Relaxed structures from a DFT study of Fe on Ti's site in TiO2 (P42/mnm)

They can include metastable forms, forms that only their symmetry keeps from distorting, and reference structures, such as a clean host or a free molecule. Many lattices were held, and may come from another functional. Learned potentials proposed many of the starting structures, and made any amorphous part.

A supercell with the defect (1 Fe, 96 O and 47 Ti atoms, net moment 4 μB), relaxed in HSE06:
144
Lattice="0 9.1924 8.8595 9.1924 0 -8.8595 0 9.1924 -8.8595" pbc="T T T"
O 7.788 7.789 -14.772
O 8.3 10.084 -13.308
Ti 6.915 11.469 -13.3
O 7.79 7.789 -11.815
Ti 4.593 9.192 -11.81
Ti 9.189 9.188 -11.828
O 6.006 10.594 -11.82
O 7.79 12.378 -11.82
Ti 9.179 13.786 -11.811
O 8.3 5.491 -10.337
Ti 6.896 6.884 -10.335
O 5.49 8.3 -10.337
O 3.713 10.092 -10.338
O 8.297 10.084 -10.341
Ti 6.893 11.479 -10.342
O 5.491 12.892 -10.344
O 8.292 14.671 -10.338
O 7.787 3.195 -8.86
O 5.999 5.999 -8.86
O 3.196 7.787 -8.86
O 7.79 7.789 -8.86
Ti 4.606 9.188 -8.858
Ti 9.187 9.187 -8.862
O 6.004 10.596 -8.86
O 7.788 12.38 -8.86
Ti 9.173 13.769 -8.858
O 8.323 0.869 -7.45
O 0.868 8.323 -7.451
Ti 6.869 2.337 -7.396
O 5.494 3.698 -7.39
O 3.697 5.493 -7.39
O 8.301 5.491 -7.383
Ti 2.325 6.854 -7.397
Ti 6.894 6.894 -7.375
O 5.491 8.3 -7.383
O 3.713 10.092 -7.381
O 8.298 10.084 -7.378
Ti 2.296 11.489 -7.403
Ti 6.893 11.478 -7.372
O 5.49 12.892 -7.376
O 8.291 14.67 -7.381
Ti 6.889 16.095 -7.397
Ti 0.005 9.195 -5.956
O 6.015 1.392 -5.92
O 3.191 3.191 -5.912
O 7.8 3.175 -5.921
Ti 4.606 4.605 -5.864
O 1.392 6.016 -5.92
O 5.999 5.999 -5.914
O 3.176 7.8 -5.92
O 7.789 7.789 -5.905
Ti 4.584 9.195 -5.905
O 1.403 10.595 -5.913
O 6.006 10.595 -5.9
O 3.198 12.39 -5.889
O 7.789 12.378 -5.9
Ti 4.599 13.789 -5.919
Ti 9.172 13.788 -5.905
O 5.994 15.186 -5.89
O 3.706 0.895 -4.432
Ti 2.317 2.314 -4.423
O 0.896 3.705 -4.431
O 5.493 3.7 -4.445
O 3.7 5.492 -4.445
O 8.297 5.486 -4.432
Ti 2.276 6.91 -4.441
Ti 6.901 6.901 -4.414
O 0.892 8.3 -4.449
O 5.487 8.296 -4.431
O 3.705 10.087 -4.429
O 8.301 10.084 -4.411
Ti 2.306 11.498 -4.442
Ti 6.914 11.464 -4.414
O 0.896 12.898 -4.429
O 5.492 12.893 -4.415
O 3.7 14.684 -4.415
O 8.296 14.678 -4.429
Ti 6.892 16.085 -4.438
O 5.486 17.488 -4.429
O 3.198 3.197 -2.971
Ti 0.017 4.591 -2.952
O 1.402 6.006 -2.961
O 5.994 5.993 -2.971
O 3.186 7.789 -2.96
Ti 4.603 9.184 -2.951
O 1.402 10.594 -2.954
Ti 4.597 13.787 -2.996
Ti 4.605 4.604 -2.94
O 7.788 7.787 -2.949
O 6.016 10.584 -2.94
O 3.192 12.384 -2.948
O 7.8 12.367 -2.939
O 1.392 15.209 -2.94
O 5.999 15.192 -2.948
O 3.176 16.992 -2.94
Ti 2.303 2.294 -1.459
O 0.901 3.713 -1.479
O 3.702 5.491 -1.484
Ti 2.3 6.906 -1.482
Ti 6.896 6.9 -1.457
O 0.893 8.299 -1.482
O 5.48 8.292 -1.479
O 3.701 10.084 -1.477
Ti 2.287 11.484 -1.485
Ti 6.869 11.529 -1.459
O 0.891 12.893 -1.477
O 5.495 12.89 -1.47
O 3.697 14.686 -1.47
Ti 2.326 16.048 -1.458
O 8.324 10.061 -1.41
O 0.869 17.515 -1.41
O 1.454 1.453 -0.001
O 3.209 3.208 -0.001
Ti 0.019 4.621 0.001
Ti 4.598 4.599 0
O 1.404 6.004 -0.001
O 5.982 5.983 0
O 7.739 7.739 0
O 3.187 7.787 0
Ti 4.587 9.203 0.001
Fe 9.191 9.191 -0.001
O 1.401 10.595 0
O 5.996 10.597 0
O 3.193 12.386 0
Ti 4.588 13.779 -0.001
O 1.405 15.189 0
O 0.901 3.714 1.478
O 3.701 5.491 1.484
Ti 2.303 6.907 1.487
O 0.893 8.299 1.482
O 5.479 8.292 1.478
O 3.701 10.084 1.477
Ti 2.286 11.493 1.479
O 0.891 12.893 1.477
Ti 0.013 4.6 2.954
O 1.403 6.006 2.96
O 3.186 7.789 2.959
Ti 0.007 9.197 2.963
Ti 4.601 9.192 2.954
O 1.401 10.594 2.953
Ti 2.277 6.912 4.445
O 0.892 8.3 4.448
O 1.403 10.593 5.913
Ti 0.016 9.205 5.953
